Relaxed structures: amorphous SiO2/HfO2 with an oxide layer of 75% C and 25% Ge

Each slab has the added oxide between SiO2 below and HfO2 above. Learned potentials melted, quenched and relaxed it. DFT then relaxed only its middle, for up to 12 steps.

A slab (C6Ge2Hf24O112Si24), relaxed in r2SCAN:
168
Lattice="10.5 0 0 0 10.5 0 0 0 30" pbc="T T F"
O 3.506 0.895 5.174
O 6.03 0.002 5.301
O 0.724 1.404 5.325
O 8.492 1.073 5.402
O 3.828 8.836 5.613
Si 4.524 10.298 5.837
Si 2.151 1.126 6.057
Si 7.138 0.727 6.247
Si 9.848 1.529 6.182
O 7.426 4.479 6.231
O 1.508 7.546 6.175
O 4.62 3.964 6.286
O 1.972 4.996 6.383
O 9.909 5.659 6.465
O 9.697 3.078 6.588
Si 2.565 8.672 6.657
O 6.497 2.115 6.818
Si 0.924 6.165 6.849
O 1.912 10.171 6.779
Si 6.124 3.7 6.889
Si 8.919 4.444 6.936
O 2.488 2.455 6.953
Si 3.104 3.962 6.954
O 7.571 10.186 7.431
O 4.598 0.019 7.475
O 9.974 0.565 7.495
O 3.237 8.404 8.132
Si 8.942 10.105 8.313
O 6.092 4.233 8.433
O 3.309 4.565 8.419
O 0.801 6.593 8.418
O 9.435 8.549 8.547
O 8.658 4.427 8.555
Si 4.135 9.627 8.76
Si 10.242 7.425 9.309
Si 4.693 4.332 9.365
O 5.458 9.107 9.545
O 8.782 0.24 9.77
O 3.211 10.402 9.851
O 9.026 6.536 9.971
Si 9.042 4.884 10.085
O 4.301 3.005 10.218
O 0.727 8.308 10.228
O 5.066 5.415 10.511
O 8.017 3.943 10.95
O 10.488 4.846 10.907
Si 5.792 8.982 11.135
Si 8.534 0.001 11.339
O 7.081 9.847 11.539
Si 3.213 10.34 11.482
O 6.114 7.487 11.561
Si 4.437 2.615 11.794
Si 0.584 8.743 11.761
O 4.457 9.411 11.939
O 8.526 1.476 11.977
O 6.041 2.397 11.987
Si 5.426 6.098 11.95
O 9.707 9.592 12.01
O 3.518 1.312 12.051
Si 7.607 2.798 12.064
O 1.843 9.716 12.105
Si 0.246 5.678 12.33
O 0.533 7.294 12.474
O 4.029 6.228 12.773
O 3.896 3.695 12.868
O 1.602 5.023 12.887
O 6.565 5.43 12.906
O 9.314 5.573 13.079
O 0.728 2.386 13.368
Si 3.123 5.024 13.423
O 7.942 3.392 13.534
Si 7.93 5.007 13.69
C 0.233 1.632 14.098
O 5.603 0.291 14.157
O 10.247 0.869 14.826
O 8.086 8.795 14.769
O 5.509 7.301 14.882
C 9.233 8.665 14.917
O 3.103 5.172 15.034
O 10.374 8.535 15.074
O 7.925 5.415 15.247
C 5.485 10.287 15.188
O 2.632 0.417 15.335
O 0.35 5.252 15.655
O 7.718 1.446 15.768
C 5.65 7.08 15.995
C 2.466 9.98 15.993
C 6.857 2.036 16.245
O 5.361 9.807 16.244
Ge 1.945 4.995 16.382
Ge 9.266 5.24 16.419
O 2.327 9.022 16.636
O 5.914 2.582 16.689
O 2.146 3.356 16.942
O 9.049 3.669 17.128
O 5.774 6.872 17.143
O 9.086 6.765 17.271
O 2.211 6.331 17.523
O 3.916 1.225 18.641
O 0.416 9.174 18.645
O 0.342 1.464 18.659
O 7.4 9.231 18.688
O 7.464 1.469 18.756
Hf 2.145 2.573 18.796
O 3.99 3.776 18.833
Hf 9.16 8.019 18.805
Hf 9.194 2.763 18.914
O 7.143 3.935 18.851
O 0.502 3.963 18.892
Hf 1.979 7.782 18.935
O 3.94 8.696 18.92
Hf 5.622 2.452 19.087
Hf 5.869 7.963 19.213
O 0.09 6.864 19.623
O 7.712 6.889 19.689
O 5.383 6.222 20.061
Hf 0.391 0.041 20.244
Hf 3.821 10.394 20.242
Hf 7.525 0.087 20.308
O 2.403 6.296 20.268
O 2.159 1.066 20.422
Hf 3.875 4.958 20.387
Hf 0.591 5.144 20.404
Hf 7.217 5.104 20.358
O 5.631 1.021 20.518
O 9.2 1.24 20.575
O 9.128 4.137 20.665
O 2.091 9.052 20.73
O 9.153 9.153 20.714
O 2.176 3.744 20.798
O 5.735 9.04 20.825
O 5.615 3.731 20.861
O 0.405 4.976 22.46
O 3.89 4.976 22.46
O 7.395 4.975 22.456
O 0.404 10.227 22.464
O 3.899 10.225 22.468
O 7.403 10.226 22.469
O 0.405 2.449 22.662
O 3.902 2.449 22.66
O 7.406 2.45 22.657
O 0.399 7.701 22.655
O 3.898 7.7 22.661
O 7.4 7.699 22.652
Hf 2.153 3.567 22.948
Hf 5.652 3.565 22.942
Hf 9.156 3.564 22.945
Hf 2.148 8.817 22.948
Hf 9.15 8.817 22.948
Hf 5.65 8.817 22.952
Hf 0.398 6.231 24.045
Hf 3.896 6.227 24.045
Hf 7.397 6.23 24.041
Hf 0.404 0.978 24.052
Hf 3.904 0.98 24.051
Hf 7.405 0.982 24.051
O 2.149 4.937 24.422
O 5.645 4.936 24.411
O 9.149 4.939 24.412
O 2.151 10.186 24.423
O 5.653 10.187 24.424
O 9.158 10.187 24.421
O 2.155 2.129 24.478
O 5.656 2.129 24.471
O 9.154 2.13 24.478
O 2.145 7.38 24.475
O 5.65 7.377 24.473
O 9.146 7.379 24.472

A slab (C6Ge2Hf24O112Si24), relaxed in r2SCAN:
168
Lattice="10.5 0 0 0 10.5 0 0 0 30" pbc="T T F"
O 4.682 3.587 5.241
O 3.889 1.062 5.326
O 5.248 6.187 5.319
O 7.399 4.626 5.353
O 4.439 8.883 5.416
O 2.062 2.992 5.678
Si 5.783 4.693 5.737
O 0.279 1.008 5.758
O 9.86 3.636 5.929
Si 3.622 2.554 5.965
O 8.658 9.953 6.014
O 9.553 6.292 6.087
Si 5.192 7.603 6.114
Si 4.602 10.347 6.123
O 6.201 0.14 6.29
Si 0.587 2.57 6.25
Si 8.778 4.847 6.254
O 6.732 8.081 6.391
O 0.325 8.695 6.525
Si 10.162 10.208 6.555
Si 7.301 9.563 6.793
Si 10.303 7.266 7.179
O 5.727 4.439 7.329
O 4.367 7.405 7.484
O 3.867 2.398 7.584
O 4.069 10.345 7.668
O 8.222 4.952 7.801
O 1.017 6.368 7.795
O 0.714 2.523 7.866
O 10.142 0.188 8.11
O 9.318 7.638 8.423
O 7.586 9.566 8.396
Si 6.739 4.906 8.487
Si 4.22 1.172 8.61
Si 10.347 1.604 8.877
Si 4.479 6.776 8.957
O 3.241 5.721 9.106
O 5.978 6.188 9.104
O 8.938 2.344 9.173
Si 1.636 5.955 9.242
O 5.687 1.339 9.314
Si 8.5 8.646 9.385
O 6.852 3.899 9.713
O 3.194 1.004 9.848
O 0.966 4.647 9.965
O 4.289 7.884 10.105
O 1.334 7.211 10.236
O 0.598 1.408 10.266
Si 8.142 3.163 10.324
O 7.525 7.868 10.438
O 9.482 9.474 10.397
Si 6.157 1.176 10.88
O 9.079 4.288 11.02
O 6.504 10.14 11.146
O 7.446 2.062 11.294
Si 3.463 0.766 11.437
Si 0.163 4.463 11.388
Si 4.11 8.196 11.681
Si 6.958 8.706 11.72
O 4.851 1.545 11.794
O 3.637 9.717 11.801
Si 0.704 1.552 11.866
Si 1.31 7.18 11.862
Si 9.707 9.45 12.018
O 0.448 3.107 12.239
O 3.46 4.228 12.167
O 2.23 1.283 12.319
O 0.58 5.769 12.277
O 2.887 7.308 12.324
O 5.611 8.01 12.344
O 0.399 8.406 12.396
O 10.184 0.441 12.486
C 4.551 4.293 12.577
O 8.273 8.974 12.673
O 5.645 4.378 12.976
O 8.555 4.645 13.988
C 7.991 5.589 14.327
O 7.431 6.557 14.629
O 7.086 1.655 14.755
O 3.863 2.24 15.049
C 3.663 1.095 15.072
O 3.454 10.457 15.093
C 6.813 2.626 15.338
O 0.687 1.681 15.41
C 0.048 2.551 15.844
C 1.68 6.272 15.779
O 6.554 3.6 15.909
O 9.934 3.439 16.27
O 7.275 8.874 16.285
O 1.927 6.23 16.881
Ge 7.268 7.281 17.032
Ge 7.263 10.393 17.145
O 5.755 0.743 17.215
O 8.762 0.756 17.217
O 8.783 6.446 17.154
O 5.741 6.476 17.155
O 7.276 7.566 18.885
O 0.336 2.221 18.974
O 3.687 2.222 18.975
O 0.306 4.992 19.041
O 3.715 4.993 19.032
O 0.328 7.475 18.99
O 3.688 7.476 18.986
O 7.263 10.119 18.983
O 7.26 2.147 19.097
O 7.257 5.037 19.123
O 0.338 10.245 19.092
O 3.684 10.243 19.09
Hf 5.402 1.054 19.232
Hf 9.116 1.055 19.237
Hf 5.415 6.245 19.167
Hf 9.104 6.242 19.18
Hf 2.01 6.298 19.388
Hf 2.012 1.023 19.456
Hf 0.272 3.62 20.539
Hf 3.75 3.621 20.537
Hf 7.258 3.613 20.53
Hf 0.253 8.839 20.539
Hf 3.771 8.84 20.539
Hf 7.262 8.835 20.562
O 5.53 7.693 20.7
O 8.995 7.691 20.714
O 5.471 2.503 20.771
O 9.049 2.504 20.772
O 2.011 2.467 20.874
O 2.012 7.718 20.85
O 5.533 10.251 20.95
O 2.012 5.012 21.006
O 5.47 4.981 20.985
O 9.046 4.98 20.986
O 2.015 10.244 21.046
O 8.989 10.25 20.95
O 0.258 3.846 22.671
O 3.757 3.846 22.671
O 7.252 3.848 22.674
O 0.267 9.097 22.668
O 3.769 9.096 22.672
O 7.263 9.098 22.668
O 0.26 1.126 22.861
O 3.761 1.124 22.868
O 7.26 1.128 22.865
O 0.261 6.375 22.865
O 3.764 6.375 22.867
O 7.262 6.376 22.866
Hf 9.01 0.013 23.147
Hf 2.01 0.012 23.151
Hf 5.511 0.011 23.154
Hf 2.011 5.262 23.152
Hf 5.511 5.261 23.155
Hf 9.01 5.262 23.154
Hf 0.258 2.597 24.255
Hf 3.757 2.599 24.257
Hf 7.257 2.598 24.258
Hf 0.264 7.85 24.253
Hf 3.766 7.849 24.258
Hf 7.264 7.849 24.255
O 2.006 3.897 24.629
O 5.501 3.894 24.632
O 9.003 3.893 24.628
O 2.015 9.148 24.629
O 5.517 9.145 24.631
O 9.014 9.145 24.62
O 2.005 1.454 24.677
O 5.509 1.451 24.682
O 9.01 1.45 24.678
O 2.013 6.705 24.677
O 5.515 6.702 24.683
O 9.015 6.703 24.681

A slab (C6Ge2Hf24O112Si24), relaxed in r2SCAN:
168
Lattice="10.5 0 0 0 10.5 0 0 0 30" pbc="T T F"
O 6.951 3.549 5.213
O 6.337 0.711 5.283
O 8.089 6.135 5.539
O 4.456 2.57 5.584
O 9.718 8.455 5.596
Si 6.037 2.273 5.725
O 1.895 8.942 5.747
O 7.079 8.586 5.765
O 0.237 0.528 5.89
Si 8.378 7.651 6.131
O 2.039 2.406 6.221
Si 7.242 4.876 6.186
Si 0.393 9.435 6.189
Si 6.135 9.835 6.205
O 3.613 6.975 6.275
O 4.548 9.423 6.255
O 5.799 5.492 6.579
Si 3.227 8.515 6.603
O 9.952 2.892 6.711
Si 0.662 1.818 6.796
Si 3.451 2.865 6.84
O 3.433 4.455 7.122
Si 4.321 5.8 7.145
O 6.229 2.314 7.323
O 8.01 4.345 7.53
O 8.595 7.397 7.718
O 6.647 10.227 7.702
O 0.296 9.447 7.802
Si 8.977 3.139 7.994
O 2.76 8.645 8.177
Si 6.831 1.205 8.323
O 3.767 2.085 8.257
O 0.946 1.65 8.407
O 8.358 1.677 8.425
O 4.397 6.359 8.642
Si 1.286 8.733 8.864
O 0.512 7.299 9.041
Si 9.374 7.486 9.122
O 9.883 3.564 9.265
O 5.978 1.267 9.664
Si 4.405 1.635 9.686
Si 0.527 2.505 9.778
O 9.05 8.903 9.946
O 1.803 3.443 10.234
Si 4.008 6.631 10.221
O 1.3 9.573 10.214
O 3.717 0.355 10.445
O 8.984 6.607 10.466
O 4.353 2.896 10.678
O 5.447 7.172 10.785
O 2.748 7.575 10.752
O 0.087 1.566 10.984
O 3.585 5.28 10.987
Si 3.081 3.773 11.128
Si 9.087 8.04 11.346
Si 1.634 8.615 11.459
O 0.144 8.109 12.028
Si 3.939 10.283 11.956
O 8.033 4.442 12.078
Si 6.037 7.936 12.076
O 5.258 9.353 12.108
C 9.748 1.469 12.153
O 7.668 8.093 12.202
O 9.095 0.422 12.261
O 2.6 9.47 12.472
O 2.925 3.415 12.734
O 4.229 1.07 12.909
O 9.787 2.477 12.906
C 8.323 4.367 13.193
O 5.537 6.997 13.34
Si 3.917 2.47 13.576
O 5.263 3.403 14.034
O 3.194 5.838 14.273
O 8.45 4.472 14.367
Si 4.687 6.435 14.54
O 6.006 10.415 14.515
O 9.598 9.62 14.697
O 1.55 1.055 14.807
O 0.254 5.786 15.007
O 3.448 2.204 15.109
C 5.584 3.894 15.222
O 5.516 5.213 15.317
Ge 1.892 5.561 15.432
C 2.366 1.544 15.525
C 6.652 10.356 15.462
O 4.563 7.617 15.631
C 10.217 9.825 15.644
O 5.996 3.215 16.161
O 1.965 4.101 16.348
Hf 9.357 5.239 16.346
O 7.322 10.283 16.422
O 2.16 6.919 16.607
O 0.3 9.984 16.641
Si 3.424 8.017 16.71
O 2.991 9.527 16.835
O 2.359 1.546 16.855
O 8.075 6.565 16.901
O 8.471 3.693 17.032
Hf 1.69 3.228 18.147
O 0.189 5.15 18.114
Hf 7.043 3.063 18.226
O 3.866 7.474 18.186
Hf 1.885 0.003 18.322
O 5.815 1.345 18.328
O 0.414 1.617 18.316
O 8.852 8.934 18.257
O 8.284 1.426 18.415
Ge 7.205 6.743 18.433
O 6.245 5.183 18.476
O 6.298 8.285 18.485
O 1.171 8.499 18.678
Hf 7.37 10.169 18.771
O 2.957 4.728 18.89
Hf 1.962 6.618 18.863
O 2.863 1.946 19.202
O 3.482 10.017 19.533
O 8.52 6.646 19.634
O 8.374 3.471 19.832
Hf 9.949 8.632 19.819
Hf 4.587 1.31 19.867
Hf 9.69 1.568 19.878
Hf 9.692 4.965 19.949
Hf 4.676 5.144 19.91
Hf 4.656 8.377 19.887
O 5.492 3.254 20.198
O 0.632 10.399 20.243
O 0.537 3.358 20.262
O 8.607 10.278 20.345
O 0.524 6.665 20.358
O 5.873 6.736 20.431
O 3.299 6.807 20.381
O 5.891 10.143 20.358
O 4.687 1.512 22.012
O 9.938 1.511 22.005
O 4.687 5.011 22.012
O 9.938 5.012 22.006
O 4.688 8.511 22.012
O 9.939 8.511 22.007
O 1.965 1.506 22.207
O 7.213 1.507 22.207
O 1.965 5.007 22.206
O 7.214 5.007 22.207
O 1.967 8.507 22.204
O 7.216 8.506 22.208
Hf 0.853 3.257 22.49
Hf 6.102 3.257 22.496
Hf 0.853 6.756 22.49
Hf 6.102 6.757 22.496
Hf 0.853 10.256 22.491
Hf 6.103 10.255 22.496
Hf 3.438 1.505 23.597
Hf 8.691 1.506 23.591
Hf 3.437 5.006 23.596
Hf 8.69 5.006 23.592
Hf 3.438 8.505 23.595
Hf 8.691 8.505 23.594
O 2.293 3.257 24.018
O 4.734 3.258 23.97
O 7.545 3.257 24.018
O 9.985 3.258 23.962
O 2.292 6.756 24.017
O 4.734 6.759 23.97
O 7.545 6.756 24.02
O 9.986 6.759 23.964
O 2.293 10.256 24.018
O 4.734 10.258 23.968
O 7.545 10.256 24.019
O 9.985 10.26 23.964

A slab (C6Ge2Hf24O112Si24), relaxed in r2SCAN:
168
Lattice="10.5 0 0 0 10.5 0 0 0 30" pbc="T T F"
O 7.549 8.555 5.135
O 9.002 6.321 5.316
O 10.416 8.448 5.271
O 5.518 10.246 5.479
O 6.22 2.295 5.666
Si 8.935 7.883 5.676
O 3.552 1.296 5.776
O 8.865 1.651 5.859
O 2.024 6.709 5.928
O 2.268 9.375 5.888
O 0.997 1.225 6.005
O 8.237 4.099 6.126
O 0.493 4.634 6.074
Si 5.123 1.172 6.156
Si 1.264 8.144 6.175
Si 6.49 9.203 6.213
Si 9.44 5.14 6.344
Si 2.34 0.419 6.41
Si 7.66 2.62 6.378
Si 10.136 1.412 6.829
Si 1.809 5.321 6.795
O 3.163 4.462 7.097
O 5.609 8.139 7.069
O 8.773 8.165 7.284
O 7.305 10.165 7.262
O 9.89 0.076 7.708
O 0.75 8.021 7.724
O 5.156 1.197 7.794
O 9.471 5.821 7.822
O 10.246 2.674 7.858
O 2.434 0.303 8.02
O 7.465 2.416 7.982
Si 8.641 9.618 7.986
O 1.423 5.681 8.348
O 5.323 3.706 8.494
Si 4.047 4.688 8.489
O 4.529 6.225 8.5
Si 0.167 6.698 8.52
Si 5.025 7.752 8.545
Si 6.013 2.256 8.691
O 3.753 8.69 8.961
Si 2.837 9.985 9.347
Si 10.298 2.829 9.453
O 6.256 7.841 9.61
O 8.427 9.434 9.555
O 1.335 2.556 9.919
O 3.305 4.318 9.881
O 10.312 7.137 9.997
O 9.909 4.282 10.097
O 6.196 1.781 10.217
O 9.309 1.775 10.176
O 1.474 9.683 10.209
O 3.726 0.434 10.31
Si 7.329 8.678 10.483
Si 2.332 3.47 10.83
O 6.503 9.796 11.267
Si 9.806 7.358 11.512
O 8.242 7.799 11.494
Si 6.385 0.873 11.563
O 1.44 4.483 11.737
Si 10.312 4.467 11.684
Si 3.541 0.922 11.849
Si 9.284 1.667 11.803
Si 1.007 9.893 11.768
O 3.074 2.473 11.851
O 10.357 0.492 12.124
O 0.317 8.453 12.192
O 7.769 1.342 12.283
O 9.844 5.906 12.256
O 9.732 3.126 12.415
O 5.04 0.966 12.48
O 2.389 10.439 12.502
O 3.141 7.082 12.89
C 2.538 6.485 13.667
O 1.931 5.87 14.454
O 6.697 5.165 15.067
O 0.989 9.107 15.114
O 1.121 2.002 15.168
O 5.703 9.595 15.311
C 2.142 1.486 15.356
O 3.17 0.962 15.504
C 10.437 8.778 15.492
O 9.383 8.44 15.832
C 6.174 5.717 15.937
C 5.14 9.547 16.313
O 3.367 3.946 16.491
Hf 2.039 5.373 16.842
O 5.597 6.299 16.778
O 0.066 5.379 16.873
O 2.646 7.203 17.034
O 7.68 0.208 17.285
O 4.562 9.5 17.329
C 7.724 1.365 17.445
O 7.765 2.524 17.565
O 7.883 5.496 17.91
O 1.394 9.659 18.228
O 2.039 1.944 18.296
Hf 3.634 3.094 18.287
Ge 9.572 5.595 18.283
Hf 2.875 8.421 18.541
O 2.238 4.792 18.701
O 4.939 1.645 18.78
O 6.993 7.945 19.046
O 9.951 7.11 19.116
O 5.116 4.483 19.175
Hf 6.491 6.01 19.248
O 4.482 7.391 19.389
Hf 1.456 0.57 19.522
O 9.991 0.881 19.548
O 10.126 4.337 19.458
O 3.339 10.22 20.07
O 7.038 0.265 20.158
O 1.996 7.755 20.27
Ge 6.993 8.996 20.365
Hf 5.037 0.804 20.51
O 3.119 3.033 20.462
Hf 1.517 4.355 20.54
O 7.763 5.331 20.603
Hf 10.44 7.772 20.88
Hf 9.037 0.534 21.136
Hf 4.636 4.19 21.119
O 8.579 8.924 21.108
Hf 9.075 4.019 21.217
Hf 3.834 7.36 21.221
O 3.011 5.525 21.335
O 8.242 2.33 21.391
O 5.554 9.16 21.427
O 0.504 2.839 21.484
O 5.503 6.073 21.481
O 0.466 9.691 21.476
O 5.548 2.455 21.572
O 0.317 5.854 21.555
O 4.452 0.714 23.197
O 9.702 0.712 23.188
O 4.447 4.217 23.199
O 9.699 4.22 23.189
O 4.448 7.714 23.198
O 9.699 7.713 23.188
O 1.729 0.709 23.387
O 6.976 0.711 23.389
O 1.727 4.209 23.39
O 6.974 4.213 23.394
O 1.727 7.708 23.393
O 6.976 7.712 23.394
Hf 0.617 2.458 23.672
Hf 5.864 2.461 23.682
Hf 0.613 5.959 23.675
Hf 5.862 5.963 23.684
Hf 0.616 9.458 23.673
Hf 5.865 9.462 23.682
Hf 3.199 0.708 24.78
Hf 8.453 0.71 24.774
Hf 3.197 4.208 24.783
Hf 8.451 4.212 24.776
Hf 3.199 7.708 24.783
Hf 8.453 7.71 24.777
O 9.746 2.464 25.142
O 9.745 5.964 25.15
O 9.747 9.46 25.145
O 2.052 2.457 25.204
O 4.495 2.462 25.154
O 7.307 2.461 25.204
O 2.051 5.956 25.206
O 4.492 5.963 25.157
O 7.305 5.961 25.207
O 2.052 9.46 25.204
O 4.494 9.461 25.154
O 7.306 9.463 25.205

A slab (C6Ge2Hf24O112Si24), relaxed in r2SCAN:
168
Lattice="10.5 0 0 0 10.5 0 0 0 30" pbc="T T F"
O 6.747 2.186 5.345
O 5.884 4.93 5.259
O 7.482 9.965 5.411
O 4.007 6.961 5.544
O 6.456 7.503 5.557
O 4.28 2.982 5.708
O 2.395 1.121 5.827
O 2.08 8.963 5.751
Si 5.82 3.424 5.915
O 1.711 3.65 5.911
O 1.597 6.34 5.881
Si 5.43 6.338 5.987
Si 7.099 0.85 6.212
Si 2.645 7.499 6.233
Si 7.484 8.54 6.223
Si 2.865 2.581 6.348
O 9.919 5.189 6.33
O 8.898 7.745 6.27
Si 1.023 4.974 6.522
Si 1.762 10.338 6.582
O 0.201 0.15 6.911
O 5.765 0.5 7.111
O 8.332 1.097 7.231
Si 9.241 6.435 7.16
O 6.34 3.605 7.456
O 5.428 6.012 7.602
O 2.886 7.628 7.838
O 7.07 8.876 7.771
O 3.097 2.569 7.947
O 7.943 5.783 7.851
Si 9.657 0.679 8.042
O 2.472 10.2 8.026
O 1.308 4.886 8.124
Si 6.574 5.019 8.238
O 10.321 6.966 8.281
Si 6.027 9.979 8.362
O 10.076 2.051 8.836
Si 3.154 8.936 8.759
O 4.735 9.194 8.89
O 9.37 9.974 9.062
Si 0.557 5.835 9.225
O 6.706 0.329 9.526
Si 3.191 2.56 9.552
O 6.607 4.787 9.818
O 3.925 1.215 10.15
O 10.003 4.99 10.111
O 1.724 2.672 10.203
O 2.413 8.864 10.175
Si 0.285 2.012 10.318
O 3.934 3.82 10.278
O 1.479 6.531 10.349
Si 9.689 9.946 10.646
O 0.412 0.493 10.863
Si 7.052 0.837 11.003
O 7.125 2.459 10.998
Si 1.34 7.999 11.008
O 10.278 8.488 10.98
Si 6.894 4.052 11.234
O 8.394 0.027 11.45
O 9.926 2.782 11.426
Si 9.761 4.378 11.599
O 4.661 7.397 11.565
C 5.818 7.516 11.628
Si 4.277 0.949 11.734
O 6.971 7.637 11.68
O 5.804 0.447 11.95
Si 4.086 3.869 11.919
O 8.208 4.659 11.964
O 5.609 4.389 12.176
O 3.386 10.277 12.338
O 3.991 2.348 12.484
O 1.718 8.077 12.57
O 2.962 4.745 12.665
O 0.303 4.859 12.724
Ge 2.754 9.153 13.433
Si 1.647 4.767 13.64
O 3.709 8.094 14.45
O 1.614 6.099 14.54
O 1.984 10.252 14.639
O 1.773 3.497 14.651
O 8.959 7.11 14.793
O 5.978 5.962 15.202
O 5.032 3.843 15.308
C 5.507 4.898 15.265
Ge 2.598 7.151 15.474
C 8.675 6.701 15.826
C 1.904 9.705 15.841
O 1.416 8.484 15.882
C 1.332 3.472 15.98
O 0.171 3.717 16.229
O 2.277 3.153 16.794
O 2.289 10.329 16.822
O 7.369 2.423 16.928
O 8.382 6.268 16.874
O 3.208 6.492 16.881
O 7.757 0.191 17.055
C 7.183 1.258 17.388
O 6.468 1.191 18.527
O 3.802 1.404 18.7
O 3.843 4.759 18.742
O 1.379 5.013 18.742
O 6.561 5.012 18.714
O 9.119 8.312 18.704
O 3.913 8.496 18.696
O 1.295 1.312 18.786
O 1.429 8.34 18.771
Hf 2.562 3.129 18.851
Hf 7.696 3.292 18.86
Hf 2.774 6.647 18.865
O 6.674 8.324 18.863
Hf 2.656 10.125 18.995
Hf 7.935 9.949 19.12
O 9.061 4.648 19.168
Hf 7.919 6.62 19.194
O 8.909 1.746 19.33
Hf 5.167 4.858 20.241
Hf 0.072 8.347 20.227
Hf 0.08 1.264 20.298
Hf 5.105 1.401 20.269
Hf 0.196 5.041 20.295
Hf 5.208 8.414 20.256
O 4.145 6.641 20.413
O 9.414 10.047 20.482
O 4.018 3.095 20.568
O 6.633 3.091 20.587
O 1.121 3.151 20.636
O 9.399 6.667 20.567
O 4.081 10.17 20.553
O 1.444 6.651 20.738
O 1.414 10.102 20.716
O 6.639 10.182 20.696
O 6.66 6.598 20.77
O 0.232 1.39 22.397
O 5.483 1.388 22.399
O 0.228 4.878 22.407
O 5.479 4.877 22.401
O 0.23 8.376 22.396
O 5.481 8.378 22.394
O 2.756 1.381 22.588
O 8.006 1.384 22.595
O 2.753 4.877 22.601
O 8.004 4.881 22.604
O 2.752 8.374 22.585
O 8.003 8.382 22.592
Hf 1.636 3.128 22.887
Hf 6.888 3.132 22.889
Hf 1.636 6.625 22.886
Hf 6.888 6.63 22.884
Hf 1.64 10.128 22.874
Hf 6.891 10.132 22.882
Hf 4.222 1.377 23.978
Hf 9.476 1.382 23.982
Hf 4.224 4.876 23.984
Hf 9.472 4.88 23.99
Hf 4.221 8.375 23.974
Hf 9.472 8.381 23.979
O 0.264 10.132 24.341
O 5.512 10.129 24.346
O 0.264 3.127 24.361
O 3.073 3.123 24.413
O 5.512 3.13 24.358
O 8.324 3.13 24.417
O 0.263 6.633 24.358
O 3.074 6.631 24.41
O 5.512 6.629 24.35
O 8.322 6.636 24.412
O 3.073 10.126 24.399
O 8.325 10.131 24.41
